Relaxed point defects in GaAl2As3 (Cc)

Each is one defect in a periodic cell, named by the atoms that it adds and removes. Nearby atoms may have rearranged, and its site needn't be the most stable one. Unless it was free, the lattice is the bulk crystal's, which may come from another functional.

Zr in place of one Al atom (Al15As24Ga8Zr, charge +1), loosely relaxed in r2SCAN:
48
Lattice="-5.7878 -6.0217 6.5482 -5.7878 6.0217 6.5482 -8.1078 -6.0217 -6.5595" pbc="T T T"
Ga -9.338 -7.015 -3.313
As -10.45 -5.013 -2.462
As -7.019 -2.943 -2.421
Al -10.398 -1.049 -0.05
Al -10.394 -8.984 -0.046
Ga -10.429 -5.016 -0.004
Al -13.892 -3.004 -0.008
Al -6.949 -3.011 0.04
Al -3.485 -1.003 -0.008
As -11.587 -7.021 0.808
As -8.117 -5.017 0.816
As -11.586 -3.009 0.816
As -4.632 -3.008 0.816
As -8.105 -0.996 0.815
As -1.17 -1.002 0.799
Al -15.099 -9.044 3.238
Zr -11.514 1.006 3.212
Ga -11.571 -6.976 3.262
Al -15.042 -5.019 3.273
Al -8.134 -5.015 3.261
Al -11.579 -3.033 3.267
Al -4.63 -3.018 3.267
Ga -8.05 -1.056 3.268
Al -4.646 1.009 3.267
As -5.816 -5.016 4.042
As -16.207 -7.027 4.056
As -9.265 -7.027 4.09
As -12.744 -5.012 4.108
As -16.214 -3.015 4.062
As -9.274 -3.009 4.093
As -12.817 -1.055 4.125
As -5.757 -1.014 4.1
As -5.766 3.025 4.103
As -9.095 1.003 4.153
Ga -5.86 -5.017 6.481
Al -9.265 -3.01 6.543
Al -5.79 -1.008 6.548
Ga -12.721 -5.018 6.558
Al -12.741 -1.003 6.587
Ga -9.236 1.002 6.627
As -17.383 -5.016 7.164
As -10.413 -5.017 7.367
As -13.894 -3.017 7.369
As -6.956 -3.01 7.352
As -10.42 -1.007 7.362
As -6.918 1.005 7.386
Al -13.843 -2.969 9.817
Ga -10.422 -0.997 9.819

Zr in place of one Al atom (Al15As24Ga8Zr, charge -1, atomic moments summing to 1.1 μB), loosely relaxed in r2SCAN:
48
Lattice="-5.7878 -6.0217 6.5482 -5.7878 6.0217 6.5482 -8.1078 -6.0217 -6.5595" pbc="T T T"
Ga -9.296 -7.042 -3.291
As -10.436 -5.011 -2.478
As -7.046 -2.865 -2.392
Al -10.384 -1.023 -0.058
Al -13.871 -7.039 -0.004
Ga -10.427 -5.016 -0.016
Al -13.877 -3.001 -0.005
Al -6.953 -2.983 0.033
Al -3.472 -1.011 0
As -11.561 -7.035 0.817
As -8.114 -5.017 0.8
As -11.568 -2.997 0.817
As -4.629 -3.02 0.813
As -1.158 -0.994 0.8
As -8.11 -0.989 0.857
Al -15.086 -9.018 3.243
Al -8.161 -5.016 3.244
Zr -11.632 1.026 3.194
Ga -11.572 -6.986 3.291
Al -15.033 -5.019 3.275
Al -11.577 -3.016 3.285
Al -4.631 -3.028 3.258
Ga -8.066 -0.982 3.328
Al -4.628 1.005 3.276
Al -8.08 2.992 3.308
As -16.225 -7.022 4.04
As -5.855 -5.012 4.012
As -16.229 -3.024 4.047
As -9.258 -7.032 4.094
As -12.736 -5.002 4.102
As -9.272 -3.007 4.092
As -5.738 -1.02 4.104
As -9.205 1.008 4.132
As -5.765 3.021 4.101
As -12.811 -1.112 4.152
Ga -5.809 -5.024 6.451
Al -16.176 -2.996 6.492
Al -9.26 -3.009 6.544
Ga -12.728 -5.021 6.56
Al -12.742 -1.029 6.578
Ga -9.208 0.999 6.565
As -17.361 -5.022 7.127
As -6.944 -3.024 7.346
As -10.408 -5.02 7.371
As -13.9 -3.026 7.4
As -10.418 -0.999 7.359
As -6.895 1.001 7.39
Ga -10.432 -0.988 9.81

Zr in place of one Al atom (Al15As24Ga8Zr, charge -3), loosely relaxed in r2SCAN:
48
Lattice="-5.7878 -6.0217 6.5482 -5.7878 6.0217 6.5482 -8.1078 -6.0217 -6.5595" pbc="T T T"
Ga -9.24 -7.047 -3.256
As -10.408 -4.997 -2.481
As -6.998 -2.879 -2.396
Al -13.832 -7.029 0.001
Ga -10.425 -5.013 -0.011
Al -13.858 -2.997 -0.005
Al -6.933 -2.97 0.036
Al -10.353 -1.021 -0.039
Al -3.463 -1.01 0.021
As -11.546 -7.033 0.841
As -8.112 -5.004 0.791
As -11.559 -2.986 0.819
As -4.624 -3.017 0.822
As -1.158 -1.003 0.811
As -8.104 -0.979 0.868
Zr -11.691 1.057 3.009
Al -15.042 -9.006 3.248
Al -8.169 -4.994 3.243
Ga -11.532 -6.977 3.335
Al -15.024 -5.011 3.287
Al -11.557 -2.994 3.296
Al -4.619 -3.01 3.273
Al -4.593 1.013 3.279
Al -8.108 2.961 3.318
Ga -8.08 -0.895 3.378
As -16.207 -7.028 4.041
As -5.871 -4.996 3.999
As -9.212 -7.023 4.112
As -12.738 -4.982 4.095
As -16.226 -3.013 4.053
As -9.266 -2.984 4.091
As -12.733 -1.051 4.146
As -5.711 -0.999 4.107
As -9.385 1.048 4.097
As -5.78 3.007 4.094
Ga -5.878 -5.013 6.444
Al -16.153 -2.983 6.515
Al -9.269 -2.992 6.549
Ga -9.174 1.012 6.544
Ga -12.715 -5.011 6.565
Al -12.708 -1.004 6.578
As -17.389 -5.018 6.968
As -6.956 -2.991 7.339
As -10.398 -5.012 7.373
As -13.882 -3.003 7.396
As -10.408 -0.98 7.375
As -6.846 1.007 7.402
Ga -10.424 -0.989 9.84

Zr in place of one Al atom (Al15As24Ga8Zr, charge -2, atomic moments summing to 0.7 μB), loosely relaxed in r2SCAN:
48
Lattice="-5.7878 -6.0217 6.5482 -5.7878 6.0217 6.5482 -8.1078 -6.0217 -6.5595" pbc="T T T"
Ga -9.272 -7.047 -3.256
As -10.432 -5.007 -2.48
As -7.056 -2.836 -2.385
Al -13.861 -7.034 -0.01
Ga -10.427 -5.02 -0.013
Al -13.875 -3.006 -0.011
Al -6.954 -2.984 0.041
Al -10.371 -1.028 -0.047
Al -3.463 -1.018 0.015
As -11.559 -7.04 0.817
As -8.113 -5.023 0.8
As -11.569 -2.999 0.815
As -4.63 -3.027 0.811
As -1.158 -1.005 0.815
As -8.112 -0.988 0.873
Zr -11.666 1.078 3.142
Al -15.093 -9.015 3.245
Ga -11.544 -6.989 3.294
Al -15.039 -5.023 3.285
Al -8.168 -5.019 3.251
Al -11.568 -3.005 3.287
Al -4.618 -3.025 3.255
Al -4.608 1.005 3.268
Al -8.107 2.965 3.317
Ga -8.073 -0.973 3.37
As -16.229 -7.022 4.044
As -5.858 -5.008 4.004
As -16.233 -3.027 4.05
As -9.242 -7.036 4.106
As -12.736 -4.997 4.087
As -9.282 -3.014 4.09
As -12.759 -1.074 4.146
As -5.716 -1.009 4.097
As -9.277 1.003 4.121
As -5.778 3.01 4.091
Ga -5.835 -5.033 6.449
Al -16.167 -3.002 6.5
Al -9.263 -3.014 6.542
Ga -12.727 -5.027 6.553
Al -12.731 -1.035 6.575
Ga -9.205 0.989 6.561
As -17.373 -5.024 7.081
As -6.947 -3.013 7.34
As -10.405 -5.024 7.365
As -13.9 -3.028 7.397
As -10.418 -1.003 7.363
As -6.89 1.003 7.39
Ga -10.431 -0.998 9.817

Zr in place of one Al atom (Al15As24Ga8Zr, atomic moments summing to 0.6 μB), loosely relaxed in r2SCAN:
48
Lattice="-5.7878 -6.0217 6.5482 -5.7878 6.0217 6.5482 -8.1078 -6.0217 -6.5595" pbc="T T T"
Ga -9.27 -7.033 -3.271
As -10.508 -5.083 -2.398
As -6.811 -3.015 -2.404
Al -10.416 -9.028 0.006
Al -6.926 -3.013 0.033
Al -10.437 -0.998 0.039
Al -3.468 -0.999 -0.003
Ga -10.441 -5.039 0.051
As -11.594 -7.043 0.842
As -8.104 -5.016 0.815
As -11.605 -3.013 0.817
As -4.615 -3.01 0.825
As -8.108 -1.009 0.812
As -1.159 -1.002 0.824
Zr -15.029 -9.021 3.175
Ga -11.521 -7.012 3.308
Al -15.061 -5.015 3.281
Al -8.104 -4.996 3.262
Al -11.623 -3.015 3.26
Al -4.602 -3.01 3.274
Ga -8.1 -1.017 3.267
Al -11.537 0.986 3.292
Al -4.668 1.01 3.255
Al -8.107 3.006 3.27
As -5.792 -5.004 4.048
As -9.309 -3.01 4.04
As -9.208 -7.009 4.097
As -12.748 -5.03 4.089
As -16.204 -3.01 4.105
As -12.743 -0.997 4.089
As -5.78 -1.007 4.051
As -9.232 0.988 4.093
As -5.816 3.007 4.095
As -16.308 -6.952 4.15
Ga -5.755 -5.065 6.493
Ga -12.741 -5.022 6.547
Al -9.304 -3.009 6.476
Al -12.746 -1.004 6.54
Al -5.764 -0.975 6.494
Ga -9.256 0.995 6.552
Al -5.801 3.008 6.551
As -6.954 -3.017 7.128
As -10.42 -5.01 7.348
As -10.431 -1.013 7.345
As -17.367 -5.007 7.383
As -13.895 -3.011 7.368
As -6.941 0.992 7.38
Ga -10.477 -1.003 9.805

Zr in place of one Al atom (Al15As24Ga8Zr, charge +1), relaxed in HSE06:
48
Lattice="-5.7878 -6.0217 6.5482 -5.7878 6.0217 6.5482 -8.1078 -6.0217 -6.5595" pbc="T T T"
Ga -9.334 -7.013 -3.312
As -10.446 -5.009 -2.459
As -7.016 -2.958 -2.424
Al -10.394 -8.986 -0.043
Ga -10.431 -5.015 -0.003
Al -6.948 -3.013 0.038
Al -10.397 -1.047 -0.045
Al -3.481 -0.999 -0.007
As -11.588 -7.025 0.809
As -8.117 -5.017 0.814
As -11.589 -3.006 0.816
As -4.632 -3.001 0.817
As -8.104 -0.999 0.817
As -1.167 -1.01 0.8
Al -15.098 -9.041 3.238
Zr -11.513 1.005 3.21
Ga -11.574 -6.984 3.262
Al -15.038 -5.02 3.271
Al -8.128 -5.017 3.26
Al -11.579 -3.026 3.267
Al -4.629 -3.015 3.267
Ga -8.057 -1.056 3.268
Al -4.641 1.007 3.266
As -5.813 -5.013 4.048
As -16.208 -7.025 4.061
As -9.269 -7.025 4.09
As -12.738 -5.009 4.103
As -16.211 -3.018 4.064
As -9.276 -3.015 4.093
As -12.811 -1.045 4.123
As -5.761 -1.013 4.098
As -9.108 1.008 4.148
As -5.769 3.019 4.098
Ga -5.86 -5.018 6.488
Al -9.264 -3.012 6.543
Al -5.79 -1.003 6.546
Al -5.785 3.012 6.546
Ga -12.72 -5.019 6.556
Al -12.738 -1.002 6.586
Ga -9.245 1.003 6.624
As -17.383 -5.016 7.177
As -10.413 -5.016 7.367
As -13.893 -3.016 7.367
As -6.954 -3.004 7.353
As -10.42 -1.013 7.364
As -6.925 1.005 7.383
Al -13.847 -2.966 9.814
Ga -10.422 -0.998 9.822

Zr in place of one Al atom (Al15As24Ga8Zr, atomic moments summing to 0.6 μB), relaxed in HSE06:
48
Lattice="-5.7878 -6.0217 6.5482 -5.7878 6.0217 6.5482 -8.1078 -6.0217 -6.5595" pbc="T T T"
Ga -9.309 -7.025 -3.295
As -10.444 -5.011 -2.463
As -7.04 -2.941 -2.394
Al -10.397 -9.004 -0.057
Al -10.395 -1.036 -0.06
Al -13.887 -7.03 -0.016
Ga -10.435 -5.017 -0.002
Al -13.886 -3.006 -0.016
Al -6.964 -2.993 0.042
Al -3.477 -1.004 -0.005
As -11.581 -7.036 0.817
As -8.119 -5.019 0.813
As -11.583 -2.998 0.821
As -4.636 -3.006 0.814
As -8.115 -0.992 0.848
As -1.163 -1.006 0.803
Al -15.088 -9.034 3.245
Zr -11.545 1.021 3.172
Ga -11.583 -7.013 3.282
Al -15.022 -5.02 3.266
Al -8.15 -5.018 3.257
Al -11.585 -2.996 3.282
Al -4.62 -3.028 3.261
Ga -8.056 -1.015 3.311
Al -4.63 1.006 3.268
Al -8.056 3.022 3.299
As -16.205 -7.02 4.045
As -5.833 -5.012 4.035
As -9.268 -7.036 4.093
As -12.72 -5.005 4.098
As -16.21 -3.026 4.05
As -9.276 -3.005 4.093
As -12.816 -1.047 4.142
As -5.739 -1.021 4.094
As -9.128 1.01 4.149
As -5.75 3.026 4.093
Ga -5.846 -5.021 6.476
Al -9.263 -3.011 6.543
Ga -12.732 -5.02 6.556
Al -12.752 -1.022 6.58
Ga -9.243 1.003 6.595
As -17.38 -5.022 7.125
As -10.415 -5.018 7.366
As -13.904 -3.023 7.392
As -6.95 -3.011 7.351
As -10.423 -1.008 7.359
As -6.921 1.004 7.377
Ga -10.414 -0.985 9.814

Zr in place of one Al atom (Al15As24Ga8Zr, charge -1, atomic moments summing to 1 μB), relaxed in HSE06:
48
Lattice="-5.7878 -6.0217 6.5482 -5.7878 6.0217 6.5482 -8.1078 -6.0217 -6.5595" pbc="T T T"
Ga -9.299 -7.045 -3.293
As -10.431 -5.009 -2.475
As -7.045 -2.881 -2.393
Al -10.387 -1.016 -0.054
Al -13.873 -7.033 -0.008
Ga -10.43 -5.017 -0.015
Al -13.876 -3.004 -0.01
Al -6.954 -2.981 0.03
Al -3.468 -1.006 -0.004
As -11.566 -7.039 0.818
As -8.114 -5.018 0.796
As -11.57 -2.994 0.818
As -4.627 -3.013 0.807
As -1.156 -1 0.8
As -8.111 -0.989 0.861
Al -15.083 -9.015 3.243
Al -8.16 -5.016 3.242
Zr -11.639 1.022 3.197
Ga -11.578 -7 3.291
Al -15.025 -5.02 3.278
Al -11.578 -3.009 3.285
Al -4.63 -3.028 3.251
Ga -8.068 -0.973 3.328
Al -4.622 1.004 3.273
Al -8.078 2.986 3.312
As -16.225 -7.019 4.044
As -5.853 -5.01 4.016
As -9.259 -7.036 4.091
As -12.724 -5.002 4.101
As -16.229 -3.029 4.05
As -9.269 -3.001 4.089
As -12.814 -1.107 4.148
As -5.738 -1.02 4.099
As -9.212 1.01 4.135
As -5.76 3.02 4.096
Ga -5.809 -5.022 6.458
Al -16.179 -3.001 6.497
Al -9.257 -3.011 6.541
Ga -12.73 -5.019 6.561
Al -12.742 -1.032 6.573
Ga -9.21 1.001 6.563
As -17.366 -5.021 7.143
As -6.943 -3.017 7.347
As -10.409 -5.019 7.37
As -13.901 -3.025 7.406
As -10.415 -1.004 7.355
As -6.898 1.003 7.394
Ga -10.429 -0.986 9.806

Zr in place of one Al atom (Al15As24Ga8Zr, charge -3), relaxed in HSE06:
48
Lattice="-5.7878 -6.0217 6.5482 -5.7878 6.0217 6.5482 -8.1078 -6.0217 -6.5595" pbc="T T T"
Ga -9.246 -7.05 -3.258
As -10.403 -4.994 -2.477
As -7 -2.877 -2.396
Al -13.83 -7.03 -0.003
Ga -10.428 -5.009 -0.008
Al -13.857 -2.995 -0.011
Al -6.929 -2.975 0.03
Al -10.356 -1.016 -0.029
Al -3.461 -1.006 0.021
As -11.547 -7.034 0.838
As -8.114 -5.006 0.79
As -11.562 -2.981 0.821
As -4.62 -3.016 0.813
As -1.156 -1.003 0.813
As -8.102 -0.982 0.876
Zr -11.707 1.059 3.024
Al -15.051 -8.995 3.249
Al -8.172 -4.998 3.245
Ga -11.527 -6.984 3.325
Al -15.014 -5.015 3.29
Al -11.552 -2.985 3.293
Al -4.613 -3.008 3.264
Al -4.592 1.013 3.278
Al -8.115 2.943 3.321
Ga -8.083 -0.889 3.377
As -16.221 -7.02 4.049
As -5.867 -4.992 3.994
As -9.214 -7.033 4.111
As -12.725 -4.981 4.092
As -16.224 -3.021 4.058
As -9.26 -2.98 4.09
As -12.737 -1.048 4.146
As -5.715 -1.002 4.104
As -9.4 1.037 4.104
As -5.781 3.009 4.087
Ga -5.874 -5.011 6.435
Al -16.156 -2.987 6.519
Al -9.266 -2.996 6.547
Ga -9.166 1.013 6.541
Ga -12.716 -5.014 6.563
Al -12.703 -1.002 6.574
As -17.392 -5.016 6.993
As -6.954 -2.989 7.342
As -10.4 -5.011 7.375
As -13.881 -3.002 7.4
As -10.401 -0.98 7.367
As -6.84 1.008 7.407
Ga -10.427 -0.989 9.826

Zr in place of one Al atom (Al15As24Ga8Zr, charge -2, atomic moments summing to 0.8 μB), relaxed in HSE06:
48
Lattice="-5.7878 -6.0217 6.5482 -5.7878 6.0217 6.5482 -8.1078 -6.0217 -6.5595" pbc="T T T"
Ga -9.277 -7.048 -3.265
As -10.424 -5.006 -2.475
As -7.053 -2.848 -2.391
Al -13.865 -7.03 -0.015
Ga -10.431 -5.02 -0.01
Al -13.877 -3.01 -0.019
Al -6.956 -2.983 0.033
Al -10.376 -1.019 -0.036
Al -3.46 -1.013 0.012
As -11.565 -7.042 0.815
As -8.113 -5.023 0.797
As -11.574 -2.995 0.812
As -4.63 -3.02 0.799
As -1.152 -1.007 0.812
As -8.11 -0.989 0.879
Al -15.093 -9.009 3.246
Al -8.167 -5.019 3.249
Al -4.613 -3.022 3.244
Zr -11.669 1.069 3.16
Ga -11.546 -6.997 3.288
Al -15.032 -5.025 3.293
Al -11.565 -2.998 3.282
Al -4.602 1.005 3.264
Al -8.11 2.958 3.324
Ga -8.076 -0.969 3.368
As -5.853 -5.003 4
As -16.235 -7.02 4.054
As -9.244 -7.04 4.104
As -12.724 -4.996 4.085
As -16.23 -3.028 4.055
As -9.276 -3.009 4.091
As -12.768 -1.077 4.142
As -5.719 -1.011 4.089
As -9.274 0.997 4.132
As -5.775 3.01 4.083
Ga -5.828 -5.029 6.447
Al -16.172 -3.009 6.508
Al -9.258 -3.017 6.543
Ga -12.733 -5.025 6.551
Al -12.733 -1.037 6.57
Ga -9.206 0.989 6.564
As -17.379 -5.022 7.111
As -6.944 -3.009 7.342
As -10.41 -5.023 7.361
As -13.902 -3.026 7.407
As -10.418 -1.008 7.355
As -6.893 1.003 7.398
Ga -10.429 -0.996 9.809
